Relaxed point defects in Ba4AgCu3S4F4 (P-42m)

Each is one defect in a periodic cell, named by the atoms that it adds and removes. Nearby atoms may have rearranged, and its site needn't be the most stable one. Unless it was free, the lattice is the bulk crystal's, which may come from another functional.

O in place of one F atom (Ag4Ba16Cu12F15OS16, charge -1), relaxed in r2SCAN:
64
Lattice="-11.7316 0 0 0 -11.7316 0 -5.8658 -5.8658 9.101" pbc="T T T"
F -2.942 -8.79 0.034
F -8.786 -2.945 0.029
Ba -10.324 -10.328 1.498
Ba -1.408 -1.407 1.496
Ba -4.413 -10.267 1.624
Ba -7.342 -7.342 1.606
Ba -1.464 -7.32 1.624
Ba -10.265 -4.415 1.621
Ba -4.388 -4.386 1.606
Ba -7.317 -1.464 1.622
S -4.327 -7.4 3.15
S -10.167 -13.305 3.22
S -4.319 -13.274 3.168
S -13.305 -10.159 3.224
S -7.411 -10.19 3.174
S -10.189 -7.408 3.173
S -13.273 -4.318 3.167
S -7.401 -4.328 3.157
Cu -14.614 -14.612 4.52
Cu -2.925 -11.757 4.539
Ag -11.733 -11.73 4.503
Cu -8.813 -11.713 4.541
Ag -5.87 -11.733 4.537
Cu -8.829 -8.829 4.512
Ag -11.731 -5.862 4.538
Cu -11.759 -2.927 4.537
Cu -5.885 -14.661 4.565
Cu -11.705 -8.807 4.551
Cu -5.836 -8.777 4.584
Cu -2.978 -8.762 4.564
Cu -14.667 -5.887 4.566
Ag -5.862 -5.86 4.568
Cu -8.787 -5.833 4.581
Cu -8.766 -2.969 4.558
S -13.257 -13.262 5.939
S -7.407 -13.283 5.921
S -10.193 -10.198 5.934
S -4.323 -10.195 5.92
S -13.275 -7.412 5.918
S -7.432 -7.436 5.877
S -10.185 -4.326 5.925
S -4.286 -4.292 5.865
Ba -13.179 -16.134 7.469
Ba -16.133 -13.185 7.468
Ba -10.253 -13.21 7.486
Ba -13.204 -10.259 7.485
Ba -7.327 -10.282 7.468
Ba -10.276 -7.333 7.469
Ba -7.269 -16.19 7.596
Ba -16.19 -7.273 7.593
F -14.654 -14.657 9.059
F -11.731 -14.664 9.099
F -5.865 -14.557 9.099
F -14.662 -11.733 9.096
F -11.73 -11.733 9.098
F -8.798 -11.731 9.098
F -5.866 -11.734 9.097
F -5.864 -8.908 9.096
F -11.73 -8.8 9.095
F -8.806 -8.811 9.057
F -14.555 -5.867 9.097
F -11.729 -5.869 9.096
F -8.906 -5.865 9.095
O -5.865 -5.865 9.093
